Relaxed structures: P-31m Ta2N(10-10) on R-3m MgCN2(01-12)

2 cells of Ta2N(10-10) on 3 of MgCN2(01-12), with [1-210] along [01-1-1]; the film is strained by −1.2% and −4.1% in the plane and +2.3% along its normal. The learned potential PET-MAD placed the film on the substrate, for up to three pairs of terminations. DFT then relaxed up to 6 Å on each side of the interface, with the rest of the substrate held and the rest of the film rigid, and the same atoms of each slab alone.

The interface (21 C, 21 Mg, 60 N and 36 Ta atoms), relaxed in r2SCAN+rVV10:
138
Lattice="0 5.0642 0 -9.7286 0 0 0 0 44.8" pbc="T T F"
N -8.109 2.479 6.894
N -4.866 2.479 6.894
N -1.623 2.479 6.894
C -8.107 1.314 7.22
C -4.864 1.314 7.22
C -1.621 1.314 7.22
Mg -6.487 3.781 7.334
Mg -3.244 3.781 7.334
Mg -0.001 3.781 7.334
N -8.108 0.133 7.588
N -4.865 0.133 7.588
N -1.622 0.133 7.588
N -6.487 3.556 9.466
N -3.244 3.556 9.466
N -0.001 3.556 9.466
Mg -8.108 4.945 9.829
Mg -4.866 4.945 9.829
Mg -1.623 4.945 9.829
C -6.487 2.411 9.88
C -3.244 2.411 9.88
C -0.001 2.411 9.88
N -6.486 1.263 10.292
N -3.244 1.263 10.292
N -0.001 1.263 10.292
N -8.107 4.582 12.011
N -4.864 4.582 12.011
N -1.621 4.582 12.011
Mg -6.486 0.911 12.464
Mg -3.243 0.911 12.464
Mg 0 0.911 12.464
C -8.107 3.443 12.464
C -4.864 3.443 12.464
C -1.621 3.443 12.464
N -8.107 2.304 12.917
N -4.864 2.304 12.917
N -1.621 2.304 12.917
N -6.486 0.556 14.62
N -3.243 0.556 14.62
N 0 0.556 14.62
Mg -8.107 1.949 15.073
Mg -4.864 1.949 15.073
Mg -1.621 1.949 15.073
C -6.486 4.481 15.073
C -3.243 4.481 15.073
C 0 4.481 15.073
N -6.486 3.343 15.527
N -3.243 3.343 15.527
N 0 3.343 15.527
N -8.107 1.594 17.23
N -4.864 1.594 17.23
N -1.621 1.594 17.23
C -8.107 0.456 17.683
C -4.864 0.456 17.683
C -1.621 0.456 17.683
Mg -6.486 2.988 17.683
Mg -3.243 2.988 17.683
Mg 0 2.988 17.683
N -8.107 4.381 18.136
N -4.864 4.381 18.136
N -1.621 4.381 18.136
N -6.526 2.629 19.806
N -0.008 2.653 19.844
N -3.226 2.577 19.862
Mg -8.117 4.048 20.244
C -6.496 1.498 20.253
C -0.007 1.526 20.313
Mg -1.653 4.031 20.32
C -3.253 1.454 20.357
Mg -4.855 3.933 20.362
N -6.474 0.358 20.701
N -3.275 0.332 20.848
N -0.003 0.396 20.788
N -8.114 3.717 22.397
N -4.944 3.551 22.451
N -1.554 3.593 22.486
Mg -6.399 5.035 22.725
Mg -9.678 0.043 22.91
C -1.63 2.462 22.917
C -8.014 2.608 22.9
Mg -3.386 4.931 23.106
N -1.699 1.303 23.357
N -7.963 1.509 23.465
C -4.778 2.8 23.495
N -5.008 1.449 23.822
N -2.763 4.353 25.307
Ta -3.883 2.654 25.435
N -7.496 4.314 25.358
Ta -6.373 0.912 25.461
Ta -1.582 0.944 25.515
Ta -8.618 2.587 25.553
Ta -8.815 0.053 26.891
N -5.105 1.767 26.901
N -0.27 1.796 26.927
Ta -6.347 3.489 26.942
Ta -1.466 3.501 26.896
Ta -3.892 0.065 26.979
Ta -6.316 0.935 28.476
Ta -1.451 0.954 28.504
Ta -8.799 2.621 28.493
Ta -3.944 2.635 28.501
N -7.559 4.317 28.532
N -2.681 4.313 28.539
Ta -8.807 0.098 30.045
N -7.555 1.783 30.036
N -2.697 1.792 30.036
Ta -1.444 3.478 30.049
Ta -3.944 0.105 30.06
Ta -6.309 3.468 30.058
Ta -6.349 0.949 31.619
Ta -1.485 0.949 31.619
Ta -8.768 2.624 31.617
Ta -3.903 2.624 31.617
N -5.123 4.319 31.617
N -0.259 4.319 31.617
Ta -8.801 0.092 33.176
Ta -3.937 0.092 33.176
N -7.556 1.787 33.198
N -2.692 1.787 33.198
Ta -6.312 3.478 33.176
Ta -1.448 3.478 33.176
Ta -6.308 0.952 34.729
Ta -1.444 0.952 34.729
Ta -8.808 2.616 34.727
Ta -3.944 2.616 34.727
N -7.557 4.318 34.718
N -2.693 4.318 34.718
Ta -8.77 0.11 36.284
Ta -3.906 0.11 36.284
N -5.125 1.784 36.346
N -0.261 1.784 36.346
Ta -6.346 3.46 36.286
Ta -1.482 3.46 36.286
Ta -6.497 0.906 37.726
Ta -1.632 0.906 37.726
Ta -8.62 2.667 37.723
Ta -3.756 2.667 37.723
N -7.556 4.318 37.892
N -2.691 4.318 37.892

The strained slab of P-31m Ta2N(10-10) alone (18 N and 36 Ta atoms), relaxed in r2SCAN+rVV10:
54
Lattice="0 5.0642 0 -9.7286 0 0 0 0 25.6" pbc="T T F"
N -7.627 4.308 6.492
N -2.763 4.308 6.492
Ta -6.546 0.869 6.704
Ta -1.681 0.869 6.704
Ta -8.71 2.683 6.704
Ta -3.846 2.683 6.704
Ta -8.833 0.085 8.111
Ta -3.969 0.085 8.111
N -5.196 1.776 8.067
N -0.331 1.776 8.067
Ta -6.422 3.467 8.111
Ta -1.558 3.467 8.111
Ta -6.382 0.937 9.669
Ta -1.517 0.937 9.669
Ta -8.873 2.614 9.668
Ta -4.009 2.614 9.668
N -7.628 4.308 9.718
N -2.763 4.308 9.718
Ta -8.873 0.086 11.236
Ta -4.009 0.086 11.236
N -7.627 1.775 11.215
N -2.763 1.775 11.215
Ta -6.382 3.465 11.237
Ta -1.518 3.465 11.237
Ta -6.419 0.937 12.8
Ta -1.555 0.937 12.8
Ta -8.838 2.612 12.799
Ta -3.974 2.612 12.799
N -5.194 4.307 12.799
N -0.329 4.307 12.799
Ta -8.871 0.08 14.357
Ta -4.007 0.08 14.357
N -7.627 1.776 14.379
N -2.763 1.776 14.379
Ta -6.383 3.466 14.358
Ta -1.518 3.466 14.358
Ta -6.378 0.941 15.911
Ta -1.514 0.941 15.911
Ta -8.878 2.604 15.909
Ta -4.014 2.604 15.909
N -7.628 4.306 15.9
N -2.764 4.306 15.9
Ta -8.841 0.098 17.465
Ta -3.976 0.098 17.465
N -5.196 1.773 17.527
N -0.331 1.773 17.527
Ta -6.416 3.448 17.468
Ta -1.552 3.448 17.468
Ta -6.567 0.894 18.907
Ta -1.703 0.894 18.907
Ta -8.691 2.656 18.904
Ta -3.826 2.656 18.904
N -7.626 4.307 19.074
N -2.762 4.307 19.074
